Relaxed structures: P63/mmc Ta2AlC(0001) on P63/mmc Ta3AlC2(0001)

1 cell of Ta2AlC(0001) on 1 of Ta3AlC2(0001), with [1-210] along [11-20]; the film is strained by +0.4% and +0.4% in the plane and +0.1% along its normal. The learned potential PET-MAD placed the film on the substrate, for up to three pairs of terminations. DFT then relaxed up to 6 Å on each side of the interface, with the rest of the substrate held and the rest of the film rigid, and the same atoms of each slab alone.

The interface (4 Al, 6 C and 10 Ta atoms), relaxed in r2SCAN+rVV10:
20
Lattice="3.0813 0 0 -1.5407 2.6685 0 0 0 44.8" pbc="T T F"
Al 1.541 2.662 6.927
Ta -0.003 1.78 9.123
C 1.539 0.889 10.367
Ta 0 0 11.678
C 0 1.779 12.985
Ta 1.541 0.89 14.253
Al 0 0 16.466
Ta 1.541 0.89 18.68
C -0.002 1.78 19.938
Ta 3.076 0.003 21.247
C 1.537 0.891 22.56
Ta -0.003 1.78 23.822
Ta 3.057 0.014 26.242
C 1.524 0.899 27.486
Ta -0.014 1.787 28.751
Al 3.062 0.011 30.964
Ta -0.02 1.79 33.19
C 1.522 0.901 34.452
Ta 3.06 0.01 35.698
Al -0.014 1.788 37.918

The slab of P63/mmc Ta3AlC2(0001) alone (2 Al, 4 C and 6 Ta atoms), relaxed in r2SCAN+rVV10:
12
Lattice="3.0813 0 0 -1.5407 2.6685 0 0 0 30.24" pbc="T T F"
Al 1.541 2.662 6.681
Ta -0.003 1.78 8.877
C 1.539 0.889 10.121
Ta 0 0 11.432
C 0 1.779 12.74
Ta 1.541 0.89 14.008
Al 0 0 16.221
Ta 1.541 0.89 18.434
C -0.028 1.795 19.688
Ta 3.044 0.022 21.018
C 1.506 0.909 22.326
Ta -0.049 1.808 23.529

The strained slab of P63/mmc Ta2AlC(0001) alone (2 Al, 2 C and 4 Ta atoms), relaxed in r2SCAN+rVV10:
8
Lattice="3.0813 0 0 -1.5407 2.6685 0 0 0 25.6" pbc="T T F"
Ta 3.07 0.004 6.992
C 1.545 0.884 8.192
Ta 0.017 1.766 9.457
Al -1.537 2.663 11.689
Ta 0.004 1.773 13.916
C 1.545 0.884 15.178
Ta 1.543 2.662 16.424
Al 0.009 1.771 18.643
